Relaxed structures: CaNi on amorphous SiO2

The learned potential PET-MAD made the oxide and the electrode by melting and quenching. DFT then relaxed the atoms toward forces of 0.1 eV/Å.

A periodic stack of oxide and electrode (Ca23Ni22O68Si34), relaxed in r2SCAN:
147
Lattice="10.5 0 0 0 10.5 0 0 0 24.49" pbc="T T T"
Si 5.419 1.421 0.051
O 3.97 2.085 0.228
Si 2.184 7.601 0.181
O 1.788 6.037 0.382
O 8.739 9.157 0.431
O 6.354 7.976 0.455
O 8.238 3.658 0.573
Si 4.977 8.85 0.582
Si 2.76 2.826 0.963
O 6.403 1.82 1.282
Si 7.721 8.249 1.321
O 1.651 8.554 1.371
O 1.878 1.737 1.777
Si 7.729 2.639 1.75
O 8.504 6.945 1.888
O 8.91 1.554 2.067
O 3.334 3.879 2.057
O 4.624 9.161 2.139
O 7.15 9.013 2.647
O 10.417 9.868 2.706
Si 1.359 9.07 2.884
Si 9.603 0.668 3.23
O 7.324 3.38 3.163
Si 1.838 1.374 3.34
Si 5.689 9.203 3.357
Si 8.767 6.788 3.519
O 2.284 10.319 3.479
Si 3.389 3.902 3.674
O 1.734 7.795 3.815
O 0.315 1.561 3.934
O 9.613 5.438 3.932
O 5.866 0.133 4.099
O 2.643 2.508 4.204
O 4.908 3.758 4.175
O 2.658 5.237 4.199
O 7.258 6.499 4.161
O 9.398 8.045 4.215
O 8.549 0.425 4.423
Si 6.444 3.425 4.536
O 5.147 8.18 4.463
Si 2.116 6.63 4.893
Si 7.072 0.521 5.131
O 6.665 2.075 5.416
Si 10.024 5.197 5.55
O 6.823 4.481 5.727
Si 7.168 6.08 5.712
O 0.798 6.306 5.783
O 3.276 7.133 5.915
Si 4.707 8.031 6.064
Ca 9.311 8.844 6.201
Ca 0.596 2.24 6.288
O 8.681 6.178 6.384
O 7.166 10.123 6.437
O 5.99 6.873 6.53
Ca 4.229 0.559 7.429
Ni 0.351 0.053 7.983
Ca 6.516 3.615 8.416
Ca 1.98 8.405 8.402
Ca 7.652 10.348 8.655
Ni 2.103 1.314 8.816
Ca 9.437 6.056 9.015
Ca 5.619 7.226 8.958
Ca 2.655 4.21 9.167
Ni 9.861 8.957 9.302
Ni 4.146 2.228 9.841
Ca 9.989 2.227 9.772
Ni 0.878 10.417 10.303
Ni 8.178 7.868 10.401
Ni 5.116 4.344 10.607
Ni 6.943 5.737 10.578
Ni 2.04 2.058 11.067
Ni 8.304 3.971 11.055
Ni 9.063 10.265 11.123
Ca 6.335 1.618 11.418
Ca 3.375 10.314 11.626
Ni 8.684 6.137 12.048
Ni 3.803 3.079 12.157
Ca 3.632 5.988 12.243
Ni 0.326 0.998 12.307
Ni 8.784 2.128 12.441
Ca 6.588 8.131 12.496
Ca 10.423 8.376 12.552
Ca 0.293 4.106 12.749
Ni 8.15 10.459 13.2
Ni 2.24 1.827 13.482
Ca 6.888 4.436 13.535
Ni 4.682 1.681 13.86
Ni 7.053 1.773 14.052
Ni 5.914 10.215 14.098
Ni 8.447 6.938 14.214
Ca 10.052 1.041 14.869
Ni 7.945 9.032 14.955
Ca 3.451 3.552 15.272
Ca 3.182 10.115 15.29
Ca 5.962 7.434 16.35
Ca 6.628 0.581 16.449
Ca 9.913 7.986 16.449
O 3.224 0.066 17.757
Si 4.392 9.331 18.215
O 3.049 2.576 18.55
O 7.781 0.808 18.614
O 4.55 4.74 18.558
O 5.743 7.071 18.578
O 9.785 9.316 18.595
O 5.523 0.004 18.819
Si 2.76 1.034 18.971
O 5.662 2.556 19.179
O 1.209 0.671 19.258
Si 4.252 3.367 19.338
Si 8.469 10.021 19.375
Si 6.397 1.179 19.502
Si 5.18 5.95 19.509
O 3.712 8.907 19.723
Si 0.262 10.003 19.794
O 7.413 8.983 19.998
O 3.581 0.858 20.379
O 9.463 0.178 20.509
O 6.307 5.224 20.542
O 3.896 6.214 20.559
O 0.877 8.889 20.775
O 3.769 3.641 20.863
O 7.033 1.258 20.994
Si 3.884 9.87 21.02
Si 6.742 8.768 21.487
O 5.395 9.7 21.613
Si 3.628 5.058 21.68
O 6.229 7.325 21.903
Si 6.302 5.728 22.106
O 2.768 9.788 22.218
Si 1.269 9.157 22.343
O 8.408 3.125 22.425
O 2.175 5.135 22.405
O 8.013 9.018 22.441
Si 7.468 1.81 22.463
O 4.882 5.19 22.74
O 0.023 9.946 23.045
O 7.56 5.396 23.087
O 6.051 2.063 23.2
O 1.434 7.853 23.251
O 8.31 0.819 23.423
Si 8.944 9.84 23.463
Si 8.633 4.263 23.579
O 10.178 4.826 23.562
Si 1.308 4.912 23.778
O 1.776 3.492 24.384
O 5.235 10.312 24.401
O 3.763 7.961 24.47

A periodic stack of oxide and electrode (Ca23Ni22O68Si34), relaxed in r2SCAN:
147
Lattice="10.5 0 0 0 10.5 0 0 0 25.9767" pbc="T T T"
O 7.682 7.757 0.258
O 4.377 0.687 0.629
O 1.983 6.463 0.74
O 3.343 4.169 1.075
O 5.885 9.11 1.445
Si 7.277 8.335 1.729
O 0.163 8.261 1.789
Si 4.908 10.31 1.855
Si 1.152 6.997 2.055
O 8.391 9.438 2.163
O 2.285 2.003 2.466
Si 3.179 3.391 2.497
O 0.312 5.685 2.548
O 3.571 9.66 2.5
O 0.092 0.345 2.664
Si 9.897 9.363 2.737
O 7.098 7.174 2.847
O 5.755 0.744 2.875
O 4.635 3.095 3.109
Si 0.909 1.611 3.282
O 2.078 7.588 3.266
O 0.113 3.055 3.359
O 4.591 7.364 3.376
O 2.384 4.383 3.501
Si 3.428 8.43 3.543
Si 0.774 4.539 3.603
Si 5.489 1.969 3.888
Si 6.02 7.067 4.109
O 9.796 8.822 4.271
O 6.878 2.61 4.423
O 1.265 1.141 4.806
O 5.898 5.81 5.04
O 6.313 8.427 4.997
O 3.486 9.194 5.004
O 4.557 1.318 5.086
O 0.496 5.133 5.066
O 8.397 4.816 5.302
Si 7.628 3.399 5.654
Si 4.052 10.471 5.838
Si 9.61 8.727 5.88
Si 9.721 5.453 5.991
O 8.843 2.442 6.245
Si 1.149 0.619 6.331
O 9.719 7.091 6.281
O 8.187 9.272 6.477
O 0.289 9.733 6.464
Si 6.59 8.66 6.599
O 2.744 0.349 6.805
O 5.321 10.034 6.817
O 6.567 3.524 6.852
Ca 5.234 5.276 7.079
O 0.64 1.834 7.325
O 10.008 4.578 7.373
Si 9.694 2.798 7.665
Ca 6.284 1.668 8
Ca 3.863 8.691 8.63
Ca 0.844 5.881 8.879
Ca 2.448 2.182 9.162
Ni 3.433 5.085 9.289
Ca 7.375 7.823 9.715
Ni 4.921 3.423 9.893
Ni 1.222 8.512 9.948
Ca 7.551 4.257 10.271
Ni 5.238 6.044 10.326
Ni 2.99 7.078 10.54
Ni 4.953 8.238 11.195
Ni 2.763 9.455 11.35
Ca 10.367 0.195 11.365
Ca 4.987 0.732 11.375
Ca 3.253 4.576 11.961
Ca 0.337 7.31 12.203
Ni 2.28 1.337 12.297
Ni 6.102 6.407 12.481
Ca 10.281 3.665 12.784
Ni 8.284 5.643 12.766
Ca 7.355 8.701 13.136
Ca 6.183 3.759 13.376
Ni 1.738 9.815 13.445
Ca 3.572 7.782 13.617
Ni 2.165 3.079 13.931
Ni 0.728 1.272 14.158
Ni 10.073 9.737 14.162
Ni 1.603 5.433 14.498
Ni 9.86 6.093 14.501
Ni 5.179 6.024 14.814
Ca 3.741 1.105 14.864
Ca 8.333 1.281 14.923
Ni 7.45 6.354 14.87
Ni 8.483 4.252 14.983
Ni 0.85 7.845 14.956
Ni 3.657 4.377 15.087
Ni 8.961 8.191 15.363
Ca 0.741 3.248 16.287
Ca 6.264 8.29 16.459
Ca 6.204 4.304 16.74
Ca 0.764 10.164 16.684
Ca 2.698 6.414 16.763
Ca 9.398 6.169 17.155
O 1.258 1.639 17.862
Si 1.459 1.971 19.413
Si 0.342 4.835 19.473
O 9.076 5.03 19.488
O 3.033 2.349 19.76
O 0.592 3.259 19.926
O 5.542 1.317 20.141
O 6.56 6.127 20.142
O 1.027 0.623 20.247
O 5.023 3.97 20.529
O 0.699 8.423 20.47
Si 4.402 2.469 20.569
Si 8.117 5.715 20.618
O 0.723 5.764 20.854
O 8.956 6.999 21.141
Si 0.868 9.879 21.235
Si 5.91 5.097 21.299
Si 0.085 7.165 21.347
Si 5.475 0.698 21.674
O 7.458 4.68 21.747
O 4.783 9.738 21.802
O 4.365 1.872 22.109
O 9.984 9.962 22.115
O 2.162 9.794 22.211
O 6.85 0.733 22.52
O 5.027 5.693 22.507
O 0.269 7.645 22.919
Si 3.579 9.389 22.86
O 3.621 7.81 23.202
Si 9.863 8.94 23.402
O 0.572 2.017 23.637
O 8.43 8.274 23.733
Si 4.598 6.643 23.771
Si 7 0.807 24.151
O 3.863 10.244 24.199
O 5.958 7.34 24.317
O 8.49 1.367 24.517
O 5.706 1.672 24.643
O 10.312 9.965 24.606
Si 10.102 1.101 24.653
Si 7.193 8.281 24.785
O 6.768 9.849 24.818
O 2.999 2.103 24.917
Si 1.462 2.608 24.926
O 3.788 5.776 24.898
Si 4.232 1.07 25.058
O 1.577 4.223 25.171
O 0.403 1.791 25.945
Si 2.676 5.183 25.952

A periodic stack of oxide and electrode (Ca23Ni22O68Si34), relaxed in r2SCAN:
147
Lattice="10.5 0 0 0 10.5 0 0 0 25.6599" pbc="T T T"
O 0.319 1.639 0.199
Si 1.225 9.123 0.173
O 1.068 5.076 0.453
Si 0.005 6.304 0.554
O 0.836 7.665 0.674
O 3.49 4.069 0.938
Si 3.56 2.44 1.033
O 5.98 7.902 1.415
O 4.985 1.857 1.538
O 1.385 10.091 1.456
Si 0.942 1.142 1.629
O 9.575 6.317 1.869
O 2.296 1.972 1.955
O 6.702 10.293 2.345
Si 5.83 1.137 2.706
Si 6.535 8.689 2.729
O 10.291 1.253 2.769
O 7.949 7.971 3.227
Si 9.112 6.798 3.339
O 6.754 2.299 3.397
O 4.765 0.671 3.821
O 5.403 8.642 3.917
O 8.505 5.428 3.97
Si 10.018 1.58 4.337
O 10.374 7.144 4.342
O 10.121 3.209 4.436
O 4.024 3.936 4.384
Si 4.591 9.84 4.759
O 8.487 1.26 4.949
O 2.956 9.692 4.895
Si 7.199 2.334 4.955
Si 9.172 4.394 5.011
O 0.638 0.737 5.148
O 2.037 5.664 5.195
Si 3.55 5.133 5.5
Si 4.162 2.788 5.562
O 7.853 3.664 5.633
O 3.092 1.621 5.693
Si 0.652 6.441 5.654
Si 2.115 0.308 5.781
O 5.76 2.279 5.833
O 4.61 6.196 5.997
O 10.07 5.209 6.097
O 5.304 9.952 6.184
O 3.658 3.899 6.693
Ca 5.913 7.867 6.806
O 0.889 7.394 6.888
O 1.828 10.363 7.272
Ca 10.296 9.299 7.693
Ca 6.128 0.848 7.99
Ca 5.279 4.744 8.07
Ca 9.429 4.515 8.623
Ca 2.014 6.958 8.986
Ni 8.137 7.271 9.038
Ca 2.644 0.551 9.28
Ni 5.869 7.24 9.357
Ni 7.026 9.364 9.47
Ni 8.405 0.877 9.877
Ni 9.242 9.116 10.03
Ni 7.03 5.383 10.074
Si 4.922 9.061 10.12
Ni 2.998 3.973 10.184
Ni 7.53 3.066 10.34
Ni 5.236 3.508 10.402
Ni 9.993 6.789 10.352
Ni 0.173 0.509 10.466
Ni 9.772 2.64 10.846
Ni 0.804 4.718 10.786
Ni 0.893 8.814 10.796
Ni 1.556 2.425 10.959
Ni 3.132 8.783 11.305
Ni 8.944 4.802 11.421
Ca 4.321 6.16 11.386
Ca 5.99 1.067 11.585
Ca 7.542 7.535 11.731
Ni 6.549 4.351 12.204
Ca 9.091 0.137 12.499
Ca 0.886 7.018 12.738
Ca 2.027 0.242 12.782
Ni 8.242 2.849 12.833
Ca 3.847 3.386 12.864
Ca 0.44 3.465 13.239
Ca 4.672 8.57 13.902
Ni 5.457 5.414 14.185
Ca 8.238 5.465 14.294
Ni 6.545 3.307 14.417
Ca 3.055 5.696 15.635
Ca 5.064 1.424 15.684
Ca 8.804 2.053 15.731
Ni 5.71 6.963 15.813
Ca 8.009 8.795 16.004
O 8.821 0.179 17.002
Ca 6.229 4.642 17.063
Ca 4.635 8.479 17.847
Si 9.151 0.49 18.537
O 9.679 2.099 18.593
O 10.311 9.948 19.081
O 0.05 7.199 19.266
O 0.412 4.435 19.393
O 7.857 0.403 19.493
Si 6.318 1.108 19.451
O 5.352 10.088 19.517
Si 10.106 3.054 19.833
Si 10.406 8.652 20.044
Si 0.522 5.895 20.137
O 3.845 8.257 20.539
O 2.045 6.255 20.641
O 0.511 2.111 20.805
O 8.878 3.6 20.794
O 9.02 8.587 20.846
Si 5.039 9.329 20.925
O 1.239 8.713 21.012
O 6.232 1.526 21.107
Si 2.49 7.692 21.289
O 10.047 5.832 21.445
O 6.372 8.524 21.384
Si 7.888 8.644 21.965
Si 9.348 4.508 22.084
O 4.513 10.366 22.059
Si 5.373 1.233 22.428
Si 0.58 2.222 22.42
O 4.509 2.54 22.843
O 0.027 3.69 22.84
O 8.034 10 22.816
O 2.075 1.942 22.881
O 2.871 7.526 22.851
O 8.133 7.433 22.976
O 10.19 1.159 23.216
O 8.198 4.893 23.154
O 6.132 0.886 23.827
Si 3.199 2.646 23.771
Si 8.219 6.261 24.049
O 2.725 4.156 24.118
Si 7.388 10.474 24.221
Si 3.379 7.726 24.378
O 4.955 8.009 24.498
Si 10.019 0.744 24.758
O 9.601 6.289 24.881
O 0.046 9.715 24.897
O 2.604 8.995 25.008
O 8.443 0.853 25.07
O 6.997 6.477 25.093
O 7.113 9.181 25.143
O 3.379 1.864 25.182
O 3.149 6.41 25.28
Si 2.591 4.931 25.543
Si 6.238 7.871 25.468

A periodic stack of oxide and electrode (Ca23Ni22O68Si34), relaxed in r2SCAN:
147
Lattice="10.5 0 0 0 10.5 0 0 0 24.7933" pbc="T T T"
Si 1.742 1.957 0.234
O 3.507 8.404 0.398
Si 7.701 3.829 0.478
O 6.405 4.793 0.55
Si 4.858 5.117 0.937
O 0.41 2.499 0.991
O 9.064 4.487 1.065
O 2.994 1.85 1.232
O 7.498 2.521 1.399
O 8.451 8.52 1.451
Si 10.384 3.835 1.73
O 1.049 4.958 1.701
O 4.679 6.493 1.772
O 4.375 3.952 1.946
Si 3.632 7.719 1.879
Si 4.015 2.438 2.33
O 5.372 1.564 2.421
O 2.196 7.197 2.417
Si 6.851 2.09 2.8
Si 1.04 6.16 2.79
O 10.082 6.86 2.796
Si 9.27 8.267 2.824
O 4.089 8.827 2.946
O 10.403 9.415 2.992
O 10.154 3.503 3.318
O 7.806 0.914 3.433
O 3.358 2.42 3.802
O 6.779 3.305 3.913
O 1.716 0.381 4.032
O 8.242 8.44 4.061
O 1.276 5.389 4.237
O 5.781 7.593 4.449
Si 4.731 8.838 4.427
Si 0.553 9.822 4.419
O 5.403 10.309 4.636
Si 0.421 4.045 4.651
Si 2.411 1.617 4.814
Si 8.448 0.823 4.906
O 8.13 6.126 5.08
Si 7.298 7.517 5.069
O 9.931 0.299 5.177
O 1.304 2.777 5.266
O 8.507 2.318 5.531
Si 7.071 3.135 5.524
O 0.732 8.651 5.469
O 3.63 8.778 5.642
O 9.958 4.4 5.881
O 7.534 0.054 6.005
Si 5.943 0.452 6.027
O 5.928 2.078 6.038
O 3.089 0.96 6.117
Si 8.768 5.485 6.516
O 7.327 4.331 6.556
O 7.204 8.077 6.55
Si 3.417 9.962 6.901
Ca 1.692 7.294 6.968
Ca 10.321 2.179 7.134
Ca 9.258 8.943 7.077
O 5.109 10.279 7.238
Ni 9.372 6.462 8.366
Ca 6.098 8.299 8.454
Ca 7.172 4.668 8.944
Ni 9.759 10.311 9.415
Ni 9.428 2.095 9.47
Ca 2.077 9.888 9.626
Ca 0.498 4.668 9.791
Ni 8.616 8.26 9.808
Ni 0.399 7.516 9.93
Ca 3.637 6.145 10.554
Ca 7.346 0.827 10.685
Ni 8.985 6.127 10.917
Ni 6.874 7.109 10.868
Ni 8.683 3.614 10.971
Ca 0.434 1.849 11.686
Ca 3.975 2.13 11.846
Ni 2.096 8.186 11.767
Ca 10.012 9.194 11.963
Ni 0.592 6.408 12.127
Ca 6.422 4.59 12.401
Ca 5.081 8.694 12.563
Ni 2.43 10.318 12.626
Ni 1.547 4.276 12.691
Ni 9.698 4.535 12.834
Ni 8.408 2.508 12.982
Ni 2.761 6.392 13.098
Ni 6.478 1.419 13.391
Ni 3.631 4.416 13.695
Ca 8.592 6.861 13.801
Ni 2.321 2.433 14.068
Ni 0.883 0.536 14.164
Ni 10.4 2.667 14.264
Ni 5.169 2.929 14.355
Ca 1.756 8.426 14.582
Ca 8.558 0.21 14.786
Ca 4.313 0.6 15.247
Ca 1.17 5.023 15.303
Ca 7.784 3.558 15.631
Ni 3.415 3.399 15.885
Ca 4.983 5.686 15.903
Ca 1.15 1.602 16.683
O 6.583 4.689 17.246
Ca 10.222 8.461 17.481
Si 3.402 3.425 18.022
O 2.361 1.977 18.658
Si 6.37 4.027 18.68
O 7.617 2.894 18.88
O 4.875 3.399 18.888
O 10.336 2.975 19.103
O 2.294 4.317 19.06
Si 1.452 3.015 19.532
Si 8.915 2.419 19.722
O 9.119 0.781 19.837
O 10.494 8.945 19.837
O 6.589 5.152 19.89
O 8.658 6.848 19.961
Si 7.443 6.111 20.828
Si 9.668 7.807 20.77
Si 9.804 10.2 20.798
O 1.431 2.666 21.114
O 8.672 2.845 21.257
O 8.862 9.049 21.508
O 6.66 7.335 21.568
O 0.08 6.939 21.77
O 0.195 0.303 22.014
O 8.171 5.304 22.026
O 2.443 4.784 22.161
Si 1.413 3.568 22.436
Si 8.819 3.893 22.46
O 10.398 4.048 22.778
O 3.325 7.145 22.8
Si 6.345 8.125 22.942
O 5.022 9.137 22.854
Si 0.424 7.259 23.339
O 1.137 8.713 23.312
Si 2.799 5.743 23.394
Si 0.49 10.173 23.509
O 2.034 2.896 23.758
O 8.004 3.373 23.751
Si 4.219 8.052 23.785
O 7.47 8.887 23.765
O 1.359 6.162 24.046
O 5.589 7.144 24.026
O 9.561 7.373 24.19
O 1.522 0.509 24.381
O 9.646 10.031 24.392
O 3.819 5.114 24.472
Si 8.765 8.705 24.678

A periodic stack of oxide and electrode (Ca23Ni22O68Si34), relaxed in r2SCAN:
147
Lattice="10.5 0 0 0 10.5 0 0 0 25.3385" pbc="T T T"
Si 0.863 0.435 0.042
Si 1.032 6.065 0.462
O 1.632 1.805 0.55
Si 0.701 3.142 0.724
O 7.753 9.714 0.753
O 4.862 8.275 0.885
O 1.269 4.595 1.137
O 1.048 9.804 1.199
Si 5.767 5.21 1.333
O 7.054 6.259 1.57
O 0.758 7.178 1.625
O 4.354 5.916 1.738
O 10.136 2.754 1.907
Si 4.295 7.505 2.183
Si 1.311 8.574 2.233
Si 7.667 9.934 2.342
O 6.351 4.227 2.549
O 2.869 8.205 2.555
O 6.226 0.197 2.66
O 9.058 0.187 2.801
O 9.053 4.878 2.876
Si 7.524 5.354 2.868
Si 9.819 3.531 3.277
O 7.633 8.624 3.315
O 5.219 7.613 3.505
O 0.532 9.101 3.6
Si 10.239 -0.001 3.91
Si 5.539 0.487 4.096
O 0.892 1.182 4.076
O 0.703 3.792 4.107
O 7.309 6.168 4.234
Si 6.681 7.663 4.223
O 4.209 1.396 4.328
O 8.889 2.683 4.332
O 6.761 1.19 4.921
Si 1.161 2.527 5.01
O 5.114 9.733 5.027
O 9.418 0.22 5.364
Si 9.133 1.823 5.69
O 2.603 2.799 5.66
O 6.693 8.034 5.812
Si 3.701 1.593 5.91
O 0.081 2.364 6.28
Si 6.535 1.324 6.512
Si 5.5 9.002 6.488
O 5.103 2.061 6.73
O 2.938 0.532 6.832
O 7.982 2.075 6.862
O 6.545 10.345 7.223
Ca 2.678 9.064 8.052
Ca 8.855 9.527 8.255
Ca 1.296 1.733 8.594
Ca 8.144 3.434 9.133
Ca 5.522 10.356 9.536
Ca 2.846 5.551 10.232
Ni 0.191 10.007 10.264
Ni 1.437 8.07 10.411
Ni 9.301 1.362 10.45
Ca 6.658 6.873 10.541
Ni 9.52 7.878 10.49
Ni 0.108 3.71 10.64
Ni 3.785 8.287 10.682
Ni 8.115 9.795 10.784
Ni 2.509 10.276 10.821
Ni 0.408 6.075 11.058
Ni 7.036 1.48 11.193
Ni 0.993 1.573 11.297
Ni 8.779 5.266 11.271
Ni 6.476 3.954 11.515
Ca 3.879 2.269 11.639
Ni 8.604 3.066 11.887
Ca 5.808 9.546 12.908
Ca 9.631 0.351 13.118
Ca 2.204 8.425 13.094
Ni 2.23 0.778 13.166
Ca 9.172 7.354 13.224
Ca 0.401 3.903 13.293
Ni 7.56 5.073 13.285
Ca 4.833 5.748 13.629
Ca 6.568 2.426 13.868
Ni 3.759 10.368 14.896
Ni 6.965 6.916 14.952
Ni 1.387 10.326 15.08
Ni 7.76 9.115 15.246
Ni 10.139 8.912 15.435
Ni 5.324 8.514 15.489
Ca 2.633 2.352 15.818
Ca 8.134 4.631 16.082
Ca 1.24 6.335 16.15
Ca 6.031 0.295 16.692
Ca 9.832 0.926 16.832
Ca 2.778 9.202 17.216
Si 0.153 3.935 17.382
Ca 5.173 6.171 17.401
Ca 8.406 7.806 17.749
O 2.548 6.972 17.853
O 1.211 2.687 18.061
O 9.086 3.549 18.139
O 7.404 5.558 18.169
Si 8.214 4.544 19.167
O 2.406 0.865 19.54
Si 2.335 7.025 19.454
Si 1.486 2.27 19.642
O 2.707 8.661 19.693
O 9.04 7.785 19.799
Si 9.829 0.319 19.878
O 3.443 5.912 20.02
O 7.135 3.696 20.055
O 9.274 5.198 20.189
O 0.951 6.684 20.185
O 0.092 1.825 20.297
O 2.214 3.505 20.435
Si 2.084 10.003 20.433
Si 9.84 6.689 20.591
O 0.505 9.819 20.59
O 8.548 0.22 20.937
O 4.696 3.743 21.03
Si 3.306 4.586 20.998
Si 6.244 3.336 21.357
O 6.55 1.772 21.724
O 2.85 10.202 21.84
Si 7.931 1.008 22.177
O 9.752 6.716 22.234
O 2.914 5.244 22.461
O 9.037 2.089 22.716
O 6.593 4.162 22.69
O 2.24 7.884 22.898
Si 2.593 9.452 23.239
O 7.675 0.092 23.503
Si 2.975 6.526 23.461
Si 9.231 6.751 23.752
O 4.506 6.935 23.811
O 7.947 5.802 24.042
O 1.449 10.268 24.036
O 3.938 9.484 24.134
Si 7.124 4.424 24.175
O 8.975 8.305 24.184
O 6.43 8.506 24.171
Si 9.285 2.333 24.282
Si 7.764 9.323 24.504
O 0.003 3.35 24.61
Si 4.928 8.291 24.604
O 7.949 3.139 24.792
O 10.321 6.156 24.779
O 2.372 6.29 24.941
O 9.824 0.943 25.04
O 5.845 4.607 25.19

A periodic stack of oxide and electrode (Ca23Ni22O68Si34), relaxed in r2SCAN:
147
Lattice="10.5 0 0 0 10.5 0 0 0 23.8959" pbc="T T T"
Si 5.76 5.339 0.22
Si 3.029 6.373 0.161
O 8.22 3.188 0.282
O 2.165 5.012 0.461
O 4.617 10.093 0.594
Si 3.293 0.554 0.728
O 7.213 10.3 0.711
O 4.499 6.154 0.759
Si 9.977 7.523 0.757
O 10.324 5.951 0.928
O 8.367 7.601 0.863
O 2.405 7.568 1.015
O 0.165 3.308 1.18
O 2.038 10.156 1.178
Si 0.842 4.789 1.375
O 6.902 5.416 1.371
Si 9.143 2.847 1.56
O 3.423 1.723 1.86
O 0.196 8.432 1.905
Si 1.793 8.744 1.913
O 8.988 1.27 1.998
Si 7.556 6.762 1.984
Si 7.56 0.463 2.15
O 6.485 1.628 2.483
O 6.335 7.658 2.536
O 8.618 3.783 2.774
O 1.132 4.9 2.975
O 4.88 3.553 3.174
O 8.639 6.579 3.187
Si 3.647 2.443 3.292
O 2.456 8.812 3.375
O 7.419 9.883 3.364
Si 5.957 2.433 3.78
Si 6.484 8.606 3.836
O 2.25 2.8 4.034
Si 1.175 4.029 4.344
O 4.991 8.956 4.31
O 4.622 1.553 4.37
Si 8.571 3.768 4.386
O 7.251 2.798 4.711
Si 3.442 8.534 4.653
O 10.158 3.453 4.783
Si 8.52 6.72 4.816
O 7.267 7.774 5.01
O 3.226 6.998 5.103
O 8.176 5.128 5.189
O 1.649 4.891 5.604
O 9.766 7.104 5.715
O 2.987 9.488 5.874
Si 2.988 5.828 6.394
Ca 0.913 8.483 6.526
Ca 3.401 1.116 6.585
Ca 10.292 5.229 7.21
Ca 4.133 8.48 7.915
Ca 5.467 4.911 7.961
Ni 2.114 6.625 8.271
Ca 6.993 1.535 8.711
Ca 8.294 8.198 8.799
Ni 1.458 8.742 9.182
Ni 2.971 10.476 9.184
Ca 0.214 0.908 9.404
Ni 0.192 6.858 9.542
Ni 8.408 5.043 9.64
Ni 6.523 3.846 10.295
Ca 3.75 2.286 10.535
Ni 8.64 2.784 10.478
Ni 10.052 8.902 10.689
Ca 0.246 4.485 10.924
Ca 3.21 5.968 10.966
Ni 9.023 6.781 11.091
Ca 6.387 6.49 11.24
Ni 8.594 0.442 11.264
Ca 5.537 9.868 11.266
Ni 6.706 1.913 11.563
Ca 2.13 9.166 11.746
Ni 8.068 8.745 12.002
Ni 5.156 4.029 12.223
Ni 10.039 9.799 12.885
Ca 7.771 3.953 13.058
Ca 0.523 1.825 13.221
Ni 3.249 3.006 13.23
Ni 5.187 1.655 13.266
Ni 4.167 7.598 13.425
Ni 3.072 0.744 13.464
Ni 6.446 8.081 13.564
Ni 5.632 5.855 13.949
Ca 9.291 7.234 13.888
Ni 4.766 9.78 13.934
Ca 7.599 0.253 14.06
Ni 5.262 3.642 14.52
Ca 2.822 5.258 14.553
Ca 1.835 9.281 14.958
Ca 4.464 1.478 16.023
Ca 5.274 7.848 16.135
Ca 6.562 4.776 16.711
O 6.274 0.672 17.766
O 5.792 6.545 17.988
O 8.575 1.981 18.174
O 0.97 2.069 18.34
Si 5.518 9.709 18.416
O 3.662 2.593 18.691
Si 7.087 1.647 18.784
O 6.238 3.066 18.854
O 0.546 5.931 18.914
Si 9.959 2.16 19.006
Si 2.218 2.305 19.399
O 6.811 9.093 19.443
Si 5.541 6.299 19.547
Si 4.801 3.381 19.603
O 4.57 4.961 19.61
O 9.826 3.648 19.685
O 4.871 10.399 19.859
Si 0.554 4.662 19.997
O 10.011 0.954 20.06
O 1.852 3.707 20.137
O 2.287 7.534 20.092
Si 0.796 6.973 20.182
O 7.165 1.011 20.29
O 6.945 5.844 20.276
O 2.413 1.115 20.455
O 4.792 7.43 20.499
O 10.327 8.21 20.525
Si 6.308 10.119 20.616
O 4.67 2.839 21.131
Si 3.393 7.804 21.242
O 0.599 5.716 21.256
Si 9.923 0.757 21.649
Si 2.396 0.294 21.85
O 7.058 3.186 21.833
Si 7.573 6.043 21.752
O 8.193 7.512 21.816
O 3.12 9.337 21.76
Si 9.464 8.457 21.889
O 8.942 10 21.951
O 0.823 0.206 22.22
O 9.53 2.219 22.234
O 8.723 4.942 22.193
O 6.166 9.695 22.183
Si 5.61 2.861 22.45
O 3.141 6.8 22.498
Si 8.458 3.385 22.592
O 6.354 6.043 22.8
O 3.021 1.118 23.117
O 5.734 1.479 23.21
O 10.373 8.079 23.182
O 5.216 3.897 23.624
Si 5.947 10.452 23.61
